Relaxed structures: MgMo on amorphous HfSiO4

The learned potential PET-MAD made the oxide and the electrode by melting and quenching. DFT then relaxed the atoms toward forces of 0.1 eV/Å.

A periodic stack of oxide and electrode (Hf19Mg31Mo31O76Si19), relaxed in r2SCAN:
176
Lattice="10.5 0 0 0 10.5 0 0 0 26.1367" pbc="T T T"
O 4.894 3.757 0.22
O 6.783 5.477 0.154
O 2.891 5.745 0.213
Si 5.973 6.896 0.225
Si 3.321 4.164 0.269
Si 2.454 10.055 0.317
Si 6.519 3.88 0.356
O 2.877 8.494 0.422
O 6.908 8.118 0.665
Si 9.898 0.07 0.947
O 10.263 6.71 0.871
O 6.213 0.378 0.952
Si 3.218 7.05 1.145
O 3.433 0.552 1.198
O 1.05 10.309 1.187
O 4.808 6.88 1.402
O 7.294 3.469 1.705
O 2.861 3.601 1.731
O 9.112 9.415 1.705
O 9.866 1.442 1.835
O 10.499 4.095 1.774
Si 4.899 0.59 1.944
Hf 7.211 9.371 2.188
O 2.325 6.923 2.494
Hf 0.253 5.844 2.574
Hf 8.985 3.199 2.666
O 4.967 9.681 2.791
Hf 1.187 1.159 3.032
O 5.07 1.771 2.986
Si 2.938 3.781 3.323
O 7.648 0.41 3.514
O 9.136 5.078 3.723
O 6.761 8.163 3.718
O 1.794 4.814 3.802
O 2.649 2.284 3.927
O 4.368 4.139 4.028
O 10.448 2.286 4.168
O 1.244 10.276 4.224
O 4.58 6.891 4.426
O 0.518 7.085 4.421
O 7.904 2.893 4.46
Hf 2.583 6.596 4.68
Hf 4.732 8.938 4.659
Si 7.705 1.297 4.835
Hf 4.596 2.052 4.965
Si 7.263 7.87 5.223
O 8.787 8.325 5.31
O 3.862 0.229 5.428
O 2.901 8.443 5.39
O 7.046 6.293 5.545
Hf 8.466 4.668 5.645
Hf 5.177 5.237 5.645
O 6.325 1.159 5.687
Si 10.155 7.56 5.711
O 8.951 0.942 5.837
Si 10.215 2.008 5.802
O 6.221 8.827 6.074
Hf 1.994 10.085 6.244
O 3.217 5.594 6.254
O 1.012 1.338 6.457
O 4.515 3.336 6.514
O 9.779 3.407 6.47
O 9.736 6.215 6.535
O 0.47 8.653 6.582
Mg 6.38 0.022 7.455
Mg 6.15 3.331 7.803
Mg 3.288 4.347 7.898
Mg 10.092 9.354 8.27
Mg 10.291 6.111 8.487
Mo 1.898 0.505 9.168
Mg 0.759 3.379 9.336
Mg 4.369 9.503 9.77
Mg 5.111 6.257 9.935
Mg 2.127 7.459 9.945
Mo 5.84 1.54 9.979
Mg 8.115 3.883 9.986
Mg 7.958 6.975 9.996
Mg 9.719 1.037 10.35
Mo 3.345 2.124 10.54
Mg 7.376 9.709 10.512
Mo 2.829 4.746 10.773
Mo 10.173 8.611 10.862
Mo 10.238 5.634 11.242
Mo 1.857 10.148 11.297
Mo 5.436 3.68 11.385
Mo 1.299 2.411 11.913
Mo 5.072 0.402 12.088
Mg 7.431 1.961 12.147
Mo 7.354 5.469 12.294
Mo 6.007 7.905 12.393
Mo 3.48 8.363 12.63
Mo 1.02 7.608 12.718
Mo 8.777 7.851 12.713
Mg 9.431 3.468 12.807
Mo 1.439 4.824 12.777
Mo 4.473 5.696 12.876
Mg 10.206 0.057 13.275
Mo 3.617 3.225 13.27
Mo 2.753 0.73 13.518
Mo 7.241 10.044 13.546
Mo 5.509 1.936 14.202
Mo 6.486 4.397 14.271
Mg 9.578 5.592 14.468
Mo 5.062 9.527 14.586
Mo 7.362 7.298 14.882
Mo 2.456 9.07 14.905
Mg 1.211 2.999 15.031
Mo 4.798 6.93 15.034
Mo 10.441 8.264 15.049
Mg 8.315 1.911 15.136
Mg 2.031 6.252 15.197
Mo 8.45 9.63 15.736
Mo 3.691 1.286 15.836
Mg 4.026 4.242 15.841
Mg 0.739 0.366 16.253
Mo 6.243 0.312 16.365
Mo 6.665 5.688 16.609
Mg 8.993 4.042 16.985
Mg 6.052 2.919 17.217
Mg 9.106 7.311 17.402
Mg 1.486 8.115 17.472
Mg 6.386 8.331 17.511
Mg 3.899 9.753 17.721
Mg 4.065 6.577 17.817
Mg 2.497 2.427 18.117
Mg 8.535 0.774 18.178
Si 7.76 5.543 18.925
O 9.088 4.323 18.982
O 8.892 6.841 19.48
O 9.618 1.528 19.752
O 1.6 2.817 19.876
O 6.775 5.335 20.221
Hf 10.181 3.597 20.46
O 7.447 0.588 20.821
O 3.698 4.058 20.809
Si 9.508 6.835 21.028
Si 8.939 1.114 21.164
O 5.855 2.653 21.206
Si 2.525 3.081 21.241
O 0.534 7.415 21.209
Hf 5.535 4.594 21.536
O 9.588 5.269 21.451
Si 6.248 1.216 21.742
O 8.944 2.666 21.816
O 5.07 0.143 21.88
O 8.588 7.813 21.95
O 1.29 3.873 22.038
O 9.645 0.152 22.208
O 2.904 1.849 22.241
O 6.136 7.671 22.65
O 1.658 9.843 22.584
O 4.348 5.793 22.762
Hf 1.525 7.81 22.861
Hf 3.511 0.091 23.091
O 6.867 4.52 23.064
O 7.012 1.548 23.219
Si 7.606 8.031 23.23
O 3.569 8.283 23.193
Si 4.795 7.181 23.408
Hf 8.187 3.369 23.676
Hf 0.193 0.132 23.865
O 7.457 9.491 23.942
O 0.05 2.158 23.985
Hf 0.978 3.925 24.016
O 1.119 6.079 23.959
O 0.165 8.449 24.226
O 8.16 7.056 24.397
O 4.838 0.31 24.613
O 9.606 4.6 24.584
Hf 6.689 0.494 24.937
O 2.137 0.074 24.968
O 5.147 7.149 24.995
Hf 9.945 6.653 25.07
O 2.474 3.488 25.226
O 7.161 2.805 25.397
O 9.442 0.228 25.563

A periodic stack of oxide and electrode (Hf19Mg31Mo31O76Si19), relaxed in r2SCAN:
176
Lattice="10.5 0 0 0 10.5 0 0 0 26.2137" pbc="T T T"
Si 2.088 7.278 0.064
O 6.333 1.156 0.168
Si 9.552 6.718 0.161
Hf 6.088 3.244 0.367
O 4.061 0.065 0.52
O 9.381 0.718 0.506
O 9.18 8.32 0.453
Si 4.281 5.656 0.554
O 6.284 9.163 0.83
O 5.438 6.71 0.862
O 1.93 8.616 1.043
Si 5.56 0.087 1.134
Hf 2.228 0.186 1.289
O 4.109 4.206 1.336
O 2.874 6.411 1.489
O 9.203 6.113 1.657
Si 5.886 7.906 1.799
O 0.56 4.082 2.043
Si 9.441 0.886 2.12
O 6.776 4.043 2.11
Hf 2.409 3.754 2.405
O 2.612 1.814 2.501
O 0.482 0.477 2.583
O 5.567 0.479 2.68
O 9.028 2.34 2.668
O 7.154 7.582 2.704
Hf 8.951 8.243 2.668
O 4.6 8.371 2.655
O 8.548 10.138 2.653
Hf 9.235 4.339 2.841
Hf 2.568 7.779 3.042
O 2.739 9.771 3.252
O 0.513 7.93 3.518
Si 6.2 4.393 3.621
O 5.341 5.806 3.609
O 2.626 4.447 4.196
Hf 4.834 9.954 4.21
O 5.342 3.224 4.298
Hf 1.691 0.723 4.391
O 7.607 4.666 4.409
O 10.149 5.168 4.41
O 3.411 7.18 4.728
O 8.9 8.481 4.795
Si 5.002 6.769 4.907
O 5.737 8.227 5.04
O 3.576 0.771 5.112
O 1.161 2.487 5.078
Si 0.005 8.398 5.067
O 0.748 9.78 5.403
O 6.119 0.279 5.488
Si 2.135 3.695 5.547
Si 10.416 5.594 5.928
Hf 5.213 2.079 5.988
O 0.338 7.172 6.068
Mg 7.253 9.172 6.069
O 5.491 5.861 6.163
O 1.279 4.795 6.45
O 3.353 3.18 6.453
O 7.018 2.86 6.553
Hf 7.259 4.773 6.641
O 9.234 5.256 6.972
Mg 4.829 5.534 8.045
Mg 1.836 5.176 8.366
Mo 3.747 2.685 8.543
Mo 6.064 3.097 8.604
Mg 5.477 0.258 8.729
Mg 2.544 10.117 8.768
Mg 6.928 8.032 9.039
Mg 10.068 8.592 9.04
Mg 9.316 5.38 9.204
Mg 10.306 1.123 9.724
Mg 3.886 7.416 10.114
Mo 3.535 4.325 10.369
Mg 6.511 5.421 10.439
Mo 7.621 10.352 10.561
Mo 1.024 3.932 10.728
Mo 1.13 6.452 10.779
Mg 8.167 2.954 10.906
Mg 2.358 1.439 10.976
Mg 5.291 2.208 11.121
Mo 1.409 8.958 11.146
Mo 8.909 7.552 11.378
Mo 4.419 10.016 11.512
Mo 6.492 8.656 12.017
Mo 9.627 9.94 12.069
Mo 9.621 5.186 12.377
Mo 10.436 2.189 12.616
Mo 7.238 0.912 12.751
Mo 3.337 8.185 12.782
Mg 4.312 5.369 12.918
Mo 1.58 4.901 13.025
Mg 7.093 5.67 13.271
Mo 0.853 7.731 13.413
Mg 1.775 0.094 13.542
Mo 3.271 2.531 13.463
Mo 5.788 2.972 13.759
Mo 8.543 3.259 13.932
Mo 8.847 7.715 13.877
Mo 4.812 10.477 13.974
Mo 9.494 0.622 14.573
Mg 5.412 7.639 14.599
Mo 7.388 9.712 14.566
Mo 1.006 2.921 14.719
Mo 9.804 5.513 14.844
Mo 2.36 6.553 14.982
Mo 3.001 8.961 15.473
Mo 6.839 1.607 15.558
Mg 3.95 4.132 15.737
Mo 3.486 1.377 15.801
Mg 6.994 4.58 16
Mg 0.202 8.139 16.246
Mo 9.129 2.518 16.41
Mg 0.924 0.578 16.596
Mg 7.74 7.465 16.572
Mg 5.467 9.861 16.766
Mg 4.338 6.884 17.149
Mg 8.49 10.363 17.232
Mg 1.4 3.333 17.511
Mg 9.404 5.108 17.658
Mg 6.582 2.409 18.206
Mg 2.858 9.396 18.261
Si 3.576 1.835 18.387
O 4.867 2.674 19.147
Mg 9.258 2.347 19.216
O 2.185 2.538 19.218
O 3.572 0.419 19.316
O 3.405 8.542 19.961
O 7.407 2.328 20.376
O 1.896 6.353 20.742
O 10.078 1.841 20.941
O 4.54 6.382 20.909
Si 3.192 7.307 20.908
Hf 1.635 2.03 21.122
Hf 5.426 2.481 21.071
Hf 4.065 10.317 21.236
O 1.855 10.422 21.649
O 3.575 1.861 21.692
O 1.394 3.904 21.711
Hf 8.412 1.7 22.039
Si 1.25 5.456 21.952
O 5.723 9.3 22.032
O 8.229 10.255 21.956
O 6.85 5.506 22.101
Si 5.284 5.663 22.136
O 10.265 5.974 22.255
O 4.647 4.157 22.385
O 3.011 8.012 22.423
Si 7.206 9.214 22.655
O 6.367 1.761 22.835
O 7.938 7.805 22.895
Hf 8.526 5.923 23.132
O 8.687 3.693 23.25
O 2.231 5.726 23.295
O 1.232 1.649 23.429
O 4.68 6.403 23.524
Hf 1.782 10.152 23.57
O 3.815 10.485 23.616
Si 3.15 7.035 23.753
O 8.732 1.363 24.196
Hf 5.496 0.762 24.268
Hf 3.889 4.193 24.266
O 10.487 9.555 24.279
O 7.04 9.796 24.269
Si 8.885 2.923 24.673
O 2.465 8.139 24.805
Si 1.223 2.315 24.916
O 4.838 2.547 24.927
O 2.332 3.437 25.144
O 8.784 6.117 25.106
O 10.358 3.076 25.305
Hf 8.915 10.008 25.26
O 3.22 6.104 25.501
O 5.286 4.858 25.59
O 1.58 0.964 25.787
O 7.803 3.418 25.752
O 0.65 6.591 26.102

A periodic stack of oxide and electrode (Hf19Mg31Mo31O76Si19), relaxed in r2SCAN:
176
Lattice="10.5 0 0 0 10.5 0 0 0 27.0442" pbc="T T T"
Si 8.597 8.825 0.138
O 1.668 3.051 0.403
O 8.259 10.419 0.4
O 5.33 7.615 0.49
Hf 7.283 4.083 0.567
O 1.024 0.281 0.78
O 4.052 1.662 1.012
Hf 10.411 4.284 1.059
O 2.386 7.789 1.127
O 6.872 2.117 1.486
O 8.395 7.95 1.462
Si 7.358 0.539 1.579
Hf 4.498 8.914 1.708
Hf 1.932 1.638 1.835
O 5.47 4.38 1.873
O 8.542 4.99 1.871
O 5.971 10.249 1.859
O 0.392 6.158 2.205
O 0.197 2.747 2.477
Si 1.733 7.077 2.457
O 3.039 10.156 2.585
Hf 5.062 2.518 2.661
O 8.316 0.459 2.928
Hf 8.835 6.685 2.947
O 3.103 2.905 3.113
O 2.957 6.288 3.195
O 1.122 8.417 3.27
O 5.001 8.015 3.418
Hf 4.991 5.745 3.456
O 6.893 6.399 3.622
Si 1.969 9.754 3.747
O 1.291 0.78 3.82
O 8.396 8.463 4.099
O 4.744 1.375 4.347
Hf 9.97 2.03 4.255
O 5.701 3.833 4.309
Si 8.328 10.063 4.31
O 8.187 2.829 4.553
O 9.35 5.838 4.709
Hf 6.454 7.955 5.014
O 6.858 10.076 5.032
O 9.489 0.282 5.131
Hf 2.789 2.393 5.105
O 2.626 9.356 5.138
Si 6.896 3.387 5.359
O 4.917 6.42 5.407
O 0.762 2.919 5.484
Hf 3.358 7.666 5.866
O 3.107 4.062 5.993
Hf 5.276 0.519 6.093
Si 8.561 5.776 6.104
O 7.357 4.677 6.202
O 6.348 2.275 6.442
O 1.796 6.588 6.406
O 5.076 8.91 6.355
O 7.751 7.181 6.473
O 3.433 1.182 6.554
Hf 1.159 4.695 6.777
O 9.659 5.412 7.222
Mg 4.032 4.548 7.794
Mg 1.806 7.263 8.316
Mg 8.154 7.853 8.349
Mg 2.999 1.216 8.487
Mg 4.72 8.751 8.463
Mg 0.073 2.112 8.561
Mg 6.26 2.433 8.56
Mg 9.598 5.142 9.226
Mo 1.787 4.27 9.415
Mg 10.479 9.718 9.565
Mg 7.506 10.409 9.666
Mg 6.355 5.502 10.125
Mo 3.509 6.225 10.309
Mo 4.105 3.223 10.373
Mo 2.664 9.074 10.412
Mo 4.913 0.765 10.591
Mo 0.685 7.016 10.795
Mo 1.781 1.408 11.006
Mo 10.072 2.942 11.066
Mo 5.254 8.104 11.127
Mo 8.517 7.983 11.152
Mg 6.989 2.594 11.705
Mo 1.574 4.387 11.963
Mo 9.373 0.499 12.065
Mo 8.597 5.435 12.058
Mo 4.418 4.904 12.243
Mo 0.825 9.248 12.213
Mo 6.704 9.964 12.382
Mo 3.612 10.275 12.388
Mg 2.867 7.345 12.811
Mo 6.363 6.795 12.939
Mo 10.458 6.63 13.033
Mo 0.994 1.449 13.241
Mo 3.392 2.606 13.154
Mo 9.54 3.489 13.34
Mo 8.35 8.348 13.545
Mo 5.41 1.228 14.077
Mo 8.212 1.244 14.171
Mo 5.139 8.757 14.163
Mg 6.698 4.052 14.332
Mo 1.57 4.487 14.305
Mg 10.374 9.84 14.844
Mo 2.799 10.048 14.778
Mg 4.223 5.9 14.927
Mg 9.281 5.834 15.267
Mg 1.527 7.415 15.371
Mo 6.78 10.103 15.493
Mo 4.069 3.113 15.664
Mg 6.833 7.221 15.937
Mg 1.596 1.925 15.984
Mg 9.448 3.146 16.049
Mo 4.255 0.584 16.403
Mg 6.585 2.149 16.8
Mg 2.148 4.886 16.968
Mg 4.204 8.252 17
Mg 9.102 0.388 17.16
Mg 5.413 4.988 17.428
Mg 1.634 9.894 17.473
Mg 6.797 9.301 18.213
Mg 3.494 2.63 18.466
Mg 0.052 2.573 18.675
Mg 4.061 10.405 19.314
O 0.2 4.399 19.926
O 7.345 9.29 20.234
O 2.768 3.344 20.33
O 8.535 6.411 20.283
O 8.23 3.759 20.373
Si 9.253 4.994 20.597
Si 1.54 4.202 20.942
O 5.269 0.287 21.002
O 5.741 3.141 21.059
O 7.71 1.348 21.193
Si 6.841 10.488 21.238
Si 7.299 2.913 21.4
O 1.97 5.674 21.422
Hf 4.169 2.06 21.485
Hf 7.655 7.709 21.546
O 9.644 5.08 22.142
O 0.957 3.323 22.183
O 5.974 7.008 22.263
O 1.901 8.147 22.303
Si 2.041 6.609 22.742
O 7.122 9.708 22.677
O 2.261 1.211 22.815
O 7.634 3.344 22.937
O 8.968 7.45 22.977
O 3.415 3.372 23.123
Si 1.9 2.726 23.336
Hf 2.422 9.757 23.291
O 5.364 1.573 23.402
Si 9.667 6.052 23.42
O 3.536 6.385 23.397
Si 5.147 6.472 23.554
O 0.769 6.228 23.745
O 4.28 9.467 23.717
O 5.798 4.953 23.813
Si 7.322 4.29 24.214
Hf 5.875 10.363 24.201
O 8.589 5.289 24.433
Hf 4.672 3.144 24.738
O 1.323 3.096 24.782
O 5.525 7.3 24.887
O 1.62 9.51 24.959
O 6.691 3.391 25.447
O 3.602 1.633 25.496
O 3.447 4.303 25.786
O 5.767 0.487 26.103
Si 1.89 3.955 26.087
O 7.465 8.36 26.073
Si 6.31 7.216 26.331
O 0.886 5.136 26.529
O 6.901 5.757 26.613
Si 4.263 0.766 26.685
O 10.091 8.609 26.654
Hf 1.462 9.169 26.89
O 9.041 3.448 27.016
O 3.582 9.836 26.986
